Relaxed structures from a DFT study of an adlayer of tmeda on Ni/Si-terminated NiSi(010) (axes b < a < c)

They can include metastable forms and reference structures, such as a clean host or a free molecule. Learned potentials proposed many of the starting structures, and made any amorphous part.

A slab (C24H64N8Ni60Si60), relaxed in rev-vdW-DF2 with the first 48 atoms held:
216
Lattice="15.2252 0 0 -4.7476 11.3801 0 0 0 27.5" pbc="T T F"
Ni 6.304 1.151 6
Ni 13.917 1.151 6
Ni 0.941 2.584 6
Ni 8.554 2.584 6
Si 3.21 2.788 6
Si 10.822 2.788 6
Si -1.292 3.429 6
Si 6.32 3.429 6
Ni 2.184 4.944 6
Ni 9.797 4.944 6
Ni 4.434 6.378 6
Ni 12.046 6.378 6
Si -0.91 6.582 6
Si 6.702 6.582 6
Si 2.2 7.222 6
Si 9.813 7.222 6
Ni -1.936 8.738 6
Ni 5.677 8.738 6
Ni 0.314 10.171 6
Ni 7.926 10.171 6
Si 2.582 10.375 6
Si 10.195 10.375 6
Si -1.92 11.015 6
Si 5.693 11.015 6
Si 4.785 0.365 7.682
Si 12.397 0.365 7.682
Si 0.283 1.005 7.682
Si 7.895 1.005 7.682
Ni 2.552 1.209 7.682
Ni 10.164 1.209 7.682
Ni 4.801 2.643 7.682
Ni 12.414 2.643 7.682
Si 0.665 4.158 7.682
Si 8.277 4.158 7.682
Si 3.775 4.798 7.682
Si 11.388 4.798 7.682
Ni -1.569 5.003 7.682
Ni 6.044 5.003 7.682
Ni 0.681 6.436 7.682
Ni 8.294 6.436 7.682
Si 4.157 7.952 7.682
Si 11.77 7.952 7.682
Si -0.345 8.592 7.682
Si 7.268 8.592 7.682
Ni 1.924 8.796 7.682
Ni 9.537 8.796 7.682
Ni -3.439 10.229 7.682
Ni 4.174 10.229 7.682
Ni 8.557 2.575 9.332
Si 6.307 3.392 9.339
Ni 4.436 6.385 9.349
Si -0.949 6.572 9.335
Ni -1.945 8.736 9.323
Si 10.161 10.348 9.336
Si -1.901 11.023 9.339
Si 5.673 10.976 9.343
Ni 6.304 1.127 9.395
Ni 13.9 1.147 9.352
Ni 0.934 2.583 9.387
Si 3.208 2.784 9.366
Si 10.833 2.794 9.354
Si -1.319 3.428 9.369
Ni 2.185 4.948 9.36
Ni 9.791 4.943 9.374
Ni 12.022 6.369 9.391
Si 6.721 6.596 9.364
Si 2.218 7.243 9.363
Si 9.78 7.222 9.383
Ni 5.67 8.719 9.384
Ni 7.912 10.147 9.353
Ni 0.32 10.167 9.373
Si 2.593 10.341 9.385
Ni -3.431 10.232 10.94
Si 4.729 0.392 11.025
Si 12.384 0.374 11.001
Si 0.308 0.941 10.972
Si 7.949 0.993 11.015
Ni 10.186 1.186 10.973
Si 0.613 4.2 10.989
Si 8.248 4.172 10.997
Si 3.796 4.804 11.012
Si 11.408 4.75 11.035
Ni 6.048 4.998 10.96
Ni 0.663 6.457 10.961
Si 11.768 7.987 11.017
Si -0.343 8.576 11.002
Ni 2.563 1.2 11.062
Ni 12.4 2.649 11.079
Ni 4.767 2.676 11.11
Ni -1.559 4.987 11.113
Ni 8.265 6.455 11.119
Si 4.138 7.949 11.067
Si 7.296 8.592 11.067
Ni 1.941 8.772 11.117
Ni 9.567 8.768 11.119
Ni 4.155 10.236 11.127
Ni 6.291 1.142 12.468
Ni 13.931 1.11 12.492
Ni 0.886 2.555 12.463
Ni 8.517 2.572 12.538
Ni 2.13 4.88 12.495
Ni 9.78 4.86 12.516
Ni 12.034 6.363 12.503
Ni 0.224 10.163 12.522
Ni 7.971 10.19 12.544
Si 6.418 3.443 12.649
Ni 4.335 6.329 12.585
Ni -1.958 8.72 12.552
Ni 5.667 8.713 12.561
Si 3.124 2.834 12.714
Si 10.747 2.756 12.684
Si -1.238 3.364 12.721
Si 6.565 6.591 12.674
Si -0.918 6.698 12.662
Si 2.147 7.119 12.723
Si 9.893 7.13 12.712
Si 2.482 10.45 12.699
Si 10.257 10.478 12.68
Si -1.95 10.965 12.707
Si 5.846 10.997 12.657
H 4.81 0.95 14.693
H 12.357 5.283 14.657
H 0.728 10.383 14.748
H 4.409 4.516 14.832
H 8.333 5.74 14.813
H 4.791 9.395 14.846
H 8.59 9.353 14.787
H 8.971 0.36 14.859
H 12.847 1.749 14.944
N 3.538 2.607 14.928
N 13.685 3.674 14.907
N 9.524 7.452 14.886
H 7.469 7.963 14.893
H 3.504 8.158 14.917
N 2.822 10.168 14.879
H -0.615 1.806 15.047
H 1.454 2.27 14.986
H 0.54 4.031 15.019
H 10.068 5.434 15.015
H -0.472 5.488 14.99
H 10.995 8.96 14.972
H 7.288 0.88 15.105
H 5.641 2.487 15.08
H 11.577 3.726 15.065
H 2.666 4.5 15.081
H 11.623 7.304 15.135
H 1.314 8.746 15.071
H 2.456 0.819 15.202
C 4.76 1.868 15.297
C 12.44 4.373 15.277
C 8.423 8.368 15.256
C 3.812 9.145 15.287
C 8.026 0.11 15.365
C 13.69 2.276 15.424
C 3.603 4.018 15.398
C -0.392 4.467 15.398
C 9.235 6.068 15.357
C 10.8 7.974 15.422
C 1.456 9.801 15.352
C 2.365 1.883 15.465
H 8.653 3.56 15.514
H -0.819 8.548 15.583
H 10.254 11.372 15.986
H 2.097 6.175 16.127
H 12.443 4.651 16.346
H 4.738 1.595 16.368
H 8.384 8.499 16.354
H 3.907 9.125 16.388
H 8.2 0.085 16.455
H -0.387 4.513 16.5
H 10.754 8.079 16.52
H 2.302 1.986 16.561
C 8.538 3.527 16.608
C -0.924 8.739 16.662
H 7.456 3.673 16.847
C 1.131 10.039 16.826
C 13.566 2.118 16.94
H 8.833 2.523 16.946
C 3.861 4.219 16.892
C 9.048 5.885 16.866
H -2.001 8.783 16.885
N -0.315 10.01 17.036
C 14.759 0.01 17.059
H 4.866 3.843 17.145
H 1.479 11.036 17.14
N 3.826 5.639 17.229
H 8.001 6.141 17.158
C 2.481 6.191 17.158
H -0.491 7.877 17.225
N 13.503 0.705 17.305
H 12.633 2.592 17.287
N 9.384 4.518 17.264
H 9.714 6.558 17.43
H 9.919 10.348 17.396
H -0.815 2.623 17.47
H 3.132 3.65 17.518
H 2.503 7.24 17.485
H 1.649 9.294 17.48
H 0.388 0.475 17.61
H 1.763 5.643 17.816
C -0.645 10.37 18.404
C 4.414 5.875 18.538
H -1.738 10.422 18.519
H 5.45 5.506 18.554
H -0.224 11.359 18.643
C 13.089 0.55 18.69
C 9.324 4.375 18.709
H 4.428 6.955 18.748
H 12.112 1.031 18.844
H 8.242 10.861 18.929
H 9.636 3.359 18.994
H 8.299 4.545 19.116
H 10.005 5.095 19.187
H -0.253 9.64 19.151
H 13.815 0.998 19.409
H 3.852 5.372 19.361

A slab (C36H96N12Ni60Si60), relaxed in rev-vdW-DF2 with the first 48 atoms held:
264
Lattice="15.2252 0 0 -4.7476 11.3801 0 0 0 27.5" pbc="T T F"
Ni 6.304 1.151 6
Ni 13.917 1.151 6
Ni 0.941 2.584 6
Ni 8.554 2.584 6
Si 3.21 2.788 6
Si 10.822 2.788 6
Si -1.292 3.429 6
Si 6.32 3.429 6
Ni 2.184 4.944 6
Ni 9.797 4.944 6
Ni 4.434 6.378 6
Ni 12.046 6.378 6
Si -0.91 6.582 6
Si 6.702 6.582 6
Si 2.2 7.222 6
Si 9.813 7.222 6
Ni -1.936 8.738 6
Ni 5.677 8.738 6
Ni 0.314 10.171 6
Ni 7.926 10.171 6
Si 2.582 10.375 6
Si 10.195 10.375 6
Si -1.92 11.015 6
Si 5.693 11.015 6
Si 4.785 0.365 7.682
Si 12.397 0.365 7.682
Si 0.283 1.005 7.682
Si 7.895 1.005 7.682
Ni 2.552 1.209 7.682
Ni 10.164 1.209 7.682
Ni 4.801 2.643 7.682
Ni 12.414 2.643 7.682
Si 0.665 4.158 7.682
Si 8.277 4.158 7.682
Si 3.775 4.798 7.682
Si 11.388 4.798 7.682
Ni -1.569 5.003 7.682
Ni 6.044 5.003 7.682
Ni 0.681 6.436 7.682
Ni 8.294 6.436 7.682
Si 4.157 7.952 7.682
Si 11.77 7.952 7.682
Si -0.345 8.592 7.682
Si 7.268 8.592 7.682
Ni 1.924 8.796 7.682
Ni 9.537 8.796 7.682
Ni -3.439 10.229 7.682
Ni 4.174 10.229 7.682
Si 3.075 2.915 9.187
Si 6.461 3.293 9.195
Si 6.564 6.708 9.194
Si 9.944 7.095 9.202
Si 10.061 10.489 9.2
Si -1.793 10.884 9.192
Ni 6.389 1.03 9.419
Ni 13.819 1.203 9.389
Ni 8.626 2.488 9.417
Ni 0.833 2.633 9.364
Si -1.389 3.481 9.429
Ni 9.872 4.832 9.409
Ni 2.094 5.004 9.387
Ni 12.106 6.289 9.385
Ni 4.326 6.434 9.377
Si -0.85 6.491 9.428
Si 2.105 7.293 9.445
Ni -1.884 8.634 9.36
Ni 5.579 8.804 9.405
Ni 0.378 10.081 9.402
Ni 7.818 10.228 9.386
Si 10.9 2.689 9.456
Si 2.659 10.27 9.452
Si 5.592 11.097 9.469
Ni 2.556 1.197 10.594
Ni 4.786 2.655 10.611
Ni 6.053 4.984 10.616
Ni 8.271 6.45 10.612
Ni 9.555 8.774 10.637
Ni -3.462 10.238 10.635
Si 4.69 0.409 10.899
Si 0.323 0.923 10.908
Si 8.189 4.198 10.909
Si 3.821 4.711 10.909
Si 11.698 7.985 10.908
Si 7.317 8.509 10.917
Si 12.511 0.358 11.213
Si 0.771 4.125 11.188
Si 11.363 4.849 11.233
Si 4.242 7.917 11.214
Si -0.388 8.641 11.19
Si 7.886 1.034 11.258
Ni 12.338 2.655 11.318
Ni -1.547 4.921 11.253
Ni 0.601 6.429 11.251
Ni 1.928 8.715 11.316
Ni 4.094 10.22 11.321
Ni 10.196 1.153 11.359
Ni 5.956 1.413 12.508
Ni 1.288 2.218 12.542
Ni 9.417 5.243 12.514
Ni 4.748 6.022 12.541
Ni -2.294 9.007 12.537
Ni 8.257 9.835 12.535
Si 3.611 2.555 12.614
Ni 8.235 2.795 12.628
Si -0.919 3.027 12.578
Si 6.093 3.76 12.594
Ni 2.441 4.586 12.637
Si 7.077 6.356 12.611
Ni 11.735 6.588 12.619
Si 2.504 6.811 12.584
Si 9.605 7.564 12.62
Ni 5.926 8.396 12.638
Ni -0.053 10.376 12.594
Si 6.044 10.623 12.583
Si -2.187 11.357 12.555
Ni 14.194 0.802 12.662
Si -1.262 6.847 12.672
Si 10.586 10.145 12.651
Si 10.464 3.111 12.798
Si 2.182 10.59 12.759
H 13.078 3.777 14.432
H 11.94 5.153 14.531
H 8.636 0.617 14.694
H 12.313 1.566 14.712
H 3.535 8.484 14.743
H 4.681 10.384 14.723
H -0.351 10.466 14.723
N 11.049 3.253 14.806
H 1.746 8.398 14.843
N 2.567 10.361 14.807
H 8.267 2.772 14.93
C 12.203 4.174 14.965
H 6.153 0.706 15.143
H 9.678 4.818 15.127
H 7.95 8.975 15.081
C 3.868 10.993 15.139
H 10.629 1.199 15.158
C 2.638 8.932 15.197
C 11.449 1.91 15.302
H 2.016 3.248 15.393
H 1.6 5.574 15.432
H -2.369 11.282 15.418
H 6.119 2.967 15.629
C 9.97 3.885 15.644
H 7.173 6.784 15.616
C 1.521 11.092 15.608
H 3.722 3.626 15.742
C 0.154 10.433 15.714
H -2.079 6.761 15.765
C 8.724 3.061 15.903
H 12.436 4.294 16.036
H -0.612 5.774 16.022
H 3.23 6.036 15.99
H 0.227 9.361 15.996
H -0.179 1.462 16.072
C 7.657 9.293 16.093
H 7.441 10.373 16.066
C 2.741 3.391 16.21
H 3.983 11.049 16.236
C 2.22 5.707 16.333
H 2.711 8.863 16.294
H 11.739 1.953 16.364
C -2.095 10.932 16.425
H 8.973 2.125 16.459
C -1.29 6.506 16.487
N 6.482 8.549 16.527
H -2.372 9.855 16.502
H -0.892 3.024 16.558
N 7.743 3.85 16.634
H 10.448 4.152 16.602
C 6.809 7.127 16.595
H 1.948 11.222 16.617
C 6.456 3.177 16.656
H -0.708 7.436 16.685
N -0.676 11.169 16.671
H 2.837 2.441 16.751
H 5.92 6.528 16.844
H 8.525 9.127 16.773
C -0.47 2.082 16.936
H 1.779 6.506 16.951
H 5.712 3.829 17.133
N 2.273 4.465 17.086
H 2.059 0.112 17.162
H 6.483 2.218 17.228
H 7.602 6.924 17.352
H 11.548 6.932 17.359
H 4.217 7.94 17.442
H 9.964 10.921 17.395
H 0.444 2.338 17.514
N 13.767 1.376 17.745
N -1.87 5.954 17.704
H 5.783 10.139 17.67
C 6.012 9.067 17.807
C 8.173 4.159 17.99
H 9.053 4.816 18.001
H 4.13 4.975 17.987
C -0.338 10.835 18.049
C 14.332 0.131 18.241
C 12.277 6.82 18.181
C 3.103 4.647 18.274
H -0.035 5.109 18.279
C 4.749 8.36 18.309
H -0.508 9.756 18.276
H 0.715 11.067 18.267
H 12.978 3.197 18.385
H -2.553 7.839 18.411
H 2.105 8.205 18.448
H 7.364 4.693 18.511
H 8.405 3.234 18.574
H 6.821 9.003 18.579
H 3.787 0.051 18.733
H 3.821 2.627 18.699
C -0.825 5.749 18.701
H 11.388 1.233 18.788
C 13.284 2.232 18.825
H 10.56 8.698 18.792
H 8.824 10.91 18.757
H 2.665 5.465 18.872
H -0.047 0.309 18.95
H -0.362 6.715 19.019
H 5.02 7.499 18.968
N 3.837 9.268 19.006
H 2.144 2.975 19.207
C 3.161 3.401 19.156
H 11.488 5.146 19.288
C 11.546 6.244 19.393
C 2.599 8.584 19.355
H 14.11 2.45 19.545
N 10.18 6.751 19.51
C 12.079 1.632 19.551
H -1.23 5.258 19.596
C 10.132 8.196 19.67
H 9.084 8.517 19.766
H 1.913 9.285 19.853
H 5.359 10.389 19.944
H 9.499 1.666 20.029
H 5.1 5.08 19.998
H 2.767 7.72 20.039
H 12.393 0.772 20.19
H 5.684 3.392 20.164
C 4.453 9.826 20.203
N 11.347 2.615 20.35
H 12.12 6.455 20.329
N 3.591 3.698 20.523
H 9.512 5 20.45
C 4.975 4.152 20.572
C 9.483 6.089 20.6
H 8.432 6.415 20.623
H 10.687 8.541 20.576
H 3.75 10.515 20.693
C 10.117 2.031 20.863
H 4.734 9.034 20.937
H 4.038 1.665 21.047
H 13.037 3.66 21.069
H 2.359 2.216 21.357
C 3.413 2.531 21.372
H 9.543 2.792 21.414
C 12.149 3.138 21.448
H 10.308 1.178 21.554
H 5.256 4.358 21.615
H 9.936 6.314 21.595
H 11.553 3.859 22.026
H 12.49 2.332 22.14
H 3.687 2.778 22.407

A slab (C36H96N12Ni60Si60), relaxed in rev-vdW-DF2 with the first 48 atoms held:
264
Lattice="15.2252 0 0 -4.7476 11.3801 0 0 0 27.5" pbc="T T F"
Ni 6.304 1.151 6
Ni 13.917 1.151 6
Ni 0.941 2.584 6
Ni 8.554 2.584 6
Si 3.21 2.788 6
Si 10.822 2.788 6
Si -1.292 3.429 6
Si 6.32 3.429 6
Ni 2.184 4.944 6
Ni 9.797 4.944 6
Ni 4.434 6.378 6
Ni 12.046 6.378 6
Si -0.91 6.582 6
Si 6.702 6.582 6
Si 2.2 7.222 6
Si 9.813 7.222 6
Ni -1.936 8.738 6
Ni 5.677 8.738 6
Ni 0.314 10.171 6
Ni 7.926 10.171 6
Si 2.582 10.375 6
Si 10.195 10.375 6
Si -1.92 11.015 6
Si 5.693 11.015 6
Si 4.785 0.365 7.682
Si 12.397 0.365 7.682
Si 0.283 1.005 7.682
Si 7.895 1.005 7.682
Ni 2.552 1.209 7.682
Ni 10.164 1.209 7.682
Ni 4.801 2.643 7.682
Ni 12.414 2.643 7.682
Si 0.665 4.158 7.682
Si 8.277 4.158 7.682
Si 3.775 4.798 7.682
Si 11.388 4.798 7.682
Ni -1.569 5.003 7.682
Ni 6.044 5.003 7.682
Ni 0.681 6.436 7.682
Ni 8.294 6.436 7.682
Si 4.157 7.952 7.682
Si 11.77 7.952 7.682
Si -0.345 8.592 7.682
Si 7.268 8.592 7.682
Ni 1.924 8.796 7.682
Ni 9.537 8.796 7.682
Ni -3.439 10.229 7.682
Ni 4.174 10.229 7.682
Ni 6.296 1.152 9.331
Si 3.172 2.786 9.314
Si 6.344 3.438 9.35
Si 2.161 7.192 9.347
Si 9.797 7.175 9.34
Ni 0.303 10.152 9.336
Ni 7.915 10.183 9.346
Si 2.556 10.398 9.313
Si 10.176 10.406 9.324
Si -1.908 10.991 9.332
Ni 13.9 1.163 9.379
Ni 0.916 2.585 9.364
Ni 8.565 2.584 9.391
Si 10.845 2.752 9.4
Si -1.326 3.444 9.406
Ni 2.155 4.93 9.356
Ni 9.814 4.912 9.411
Ni 4.433 6.365 9.353
Ni 12.061 6.352 9.367
Si -0.897 6.542 9.392
Si 6.709 6.57 9.373
Ni -1.933 8.708 9.373
Ni 5.678 8.742 9.366
Si 5.698 11.038 9.366
Ni 4.792 2.625 10.931
Si 4.09 7.991 10.942
Ni 9.541 8.797 10.934
Si 4.779 0.362 11.003
Si 0.321 0.975 11.032
Si 7.885 0.97 11.023
Ni 2.588 1.191 10.989
Si 8.237 4.191 11.045
Si 3.804 4.739 10.974
Si 11.721 7.975 10.983
Si -0.337 8.593 11.048
Si 7.297 8.593 11.004
Ni 1.908 8.807 10.967
Ni -3.455 10.244 10.972
Ni 4.137 10.255 10.973
Si 12.4 0.362 11.07
Ni 10.175 1.189 11.122
Si 0.705 4.154 11.078
Si 11.457 4.78 11.063
Ni 6.066 4.994 11.071
Ni 0.636 6.446 11.145
Ni 8.267 6.473 11.13
Ni 12.389 2.634 11.182
Ni -1.506 4.968 11.174
Ni 4.399 6.358 12.439
Ni 5.598 8.703 12.441
Ni 8.432 2.56 12.527
Ni 2.251 4.908 12.55
Ni 9.789 4.951 12.509
Ni 12.014 6.402 12.537
Ni -2.017 8.762 12.51
Ni 13.964 1.008 12.594
Ni 6.268 1.081 12.559
Ni 1.051 2.499 12.573
Si -1.095 3.239 12.637
Si 2.324 7.197 12.57
Ni 7.91 10.107 12.558
Ni 0.279 10.166 12.555
Si 10.666 2.848 12.748
Si 3.309 2.864 12.709
Si 6.25 3.341 12.671
Si 6.607 6.697 12.71
Si 9.925 7.264 12.666
Si 10.205 10.307 12.71
Si 2.559 10.383 12.708
Si 5.718 10.905 12.661
Si -1.873 11.014 12.659
Si -0.988 6.733 12.777
H 4.867 5.909 14.51
H 1.179 5.359 14.618
H 12.722 1.256 14.67
H 8.673 5.593 14.711
H 8.381 7.994 14.742
H 12.789 3.685 14.843
N 6.825 6.575 14.842
H 1.366 7.737 14.767
N 11.046 2.522 14.927
H 7.263 4.506 14.863
N -0.459 6.665 14.879
H -0.101 8.747 14.859
H 11.193 0.415 15.044
H -0.35 4.547 15.017
H 11.275 4.609 15.04
H -2.514 6.193 14.985
H 9.144 1.675 15.07
H 6.773 8.68 15.096
H 9.185 3.43 15.242
C 0.268 5.426 15.239
C 7.701 5.451 15.215
C 0.379 7.836 15.246
C 11.8 1.301 15.275
H 1.892 1.56 15.307
C 5.41 6.403 15.346
C 7.448 7.838 15.308
H 6.558 1.27 15.435
C 11.813 3.702 15.354
H 4.969 7.404 15.444
H -0.254 2.26 15.455
H -2.103 7.818 15.493
H 0.548 10.769 15.485
C 9.688 2.505 15.552
H 5.839 2.879 15.639
C -1.781 6.769 15.579
N 4.496 1.281 15.819
H -1.203 10.782 15.76
C 5.819 1.846 16.015
H 9.786 9.539 15.987
C -0.252 11.233 16.08
H 12.066 1.301 16.347
H 3.581 3.072 16.334
H 4.198 4.993 16.335
H 0.56 5.438 16.301
H 7.846 5.411 16.303
H 0.501 7.879 16.338
C 2.087 1.558 16.393
H 11.97 3.691 16.445
H 7.695 7.787 16.38
H 2.827 10.292 16.414
C -0.216 2.143 16.55
H 10.563 8.027 16.516
C 3.523 2.01 16.619
C 5.114 5.551 16.589
H 3.032 8.531 16.627
H 1.933 0.513 16.754
H 14.701 1.099 16.782
H 5.897 4.78 16.755
C 10.265 9.036 16.841
H 10.091 5.021 16.887
N 1.12 2.453 17.034
H -0.949 2.827 17.009
H -1.586 5.187 17.031
C -1.832 6.26 17.018
H 6.121 1.86 17.09
C 9.617 2.366 17.093
C 3.085 9.503 17.137
H 11.185 9.61 17.096
H -0.078 10.989 17.153
H 9.057 1.449 17.332
H 12.324 6.334 17.342
H -1.483 8.864 17.342
H 8.359 10.696 17.395
H 10.626 2.221 17.54
H 4.143 9.655 17.46
H 3.795 1.943 17.704
N 8.917 3.483 17.74
N 4.809 6.261 17.833
H 6.328 7.716 17.756
C 9.753 4.664 17.869
N -0.943 6.921 17.967
N 9.336 8.946 17.966
H 7.005 0.217 18.215
H 9.173 5.473 18.339
C -1.355 8.286 18.267
N 2.154 9.523 18.261
C 8.839 10.279 18.298
H 3.298 4.895 18.358
C 5.961 6.921 18.418
C 1.173 2.366 18.486
H 10.657 4.477 18.5
H 6.806 6.22 18.622
H 2.299 7.456 18.562
H 9.693 10.948 18.557
C 4.218 5.327 18.783
H 10.439 7.365 18.789
H -2.313 8.319 18.83
H 1.027 1.322 18.857
H 13.325 1.46 18.924
H 2.138 2.729 18.866
H 0.38 2.993 18.924
H -0.575 8.782 18.86
H 7.697 2.261 18.958
C 8.387 3.111 19.043
H 4.904 4.485 19.042
H -0.418 5.142 18.952
C 2.245 10.796 18.969
C 9.973 8.307 19.11
C 2.388 8.387 19.138
C -0.818 6.14 19.187
H 7.115 9.444 19.269
H 0.145 11.054 19.283
H 5.67 7.386 19.372
C 7.819 10.276 19.432
N 11.786 0.131 19.496
H 7.822 3.958 19.462
H 3.207 10.864 19.529
H 3.407 8.411 19.595
H 10.769 8.945 19.562
C 12.618 1.3 19.748
H 3.96 5.856 19.712
H -1.793 6.011 19.716
H 11.979 2.192 19.828
H 9.189 2.847 19.772
H -0.122 6.638 19.877
H 9.235 8.075 19.891
C 1.06 11.068 19.897
H 1.653 8.368 19.954
H 3.912 1.517 20.107
H 5.371 10.525 20.307
H 8.328 10.095 20.409
C 10.762 0.011 20.522
H 10.137 0.916 20.531
N 5.902 1.003 20.531
H 13.203 1.208 20.695
H 0.947 10.267 20.664
C 4.598 1.478 20.965
H 7.836 0.684 21.31
H 4.692 2.493 21.38
H 6.447 11.258 21.542
C 6.843 1.012 21.642
H 4.141 0.828 21.748
H 6.937 2.033 22.04
H 6.519 0.343 22.474
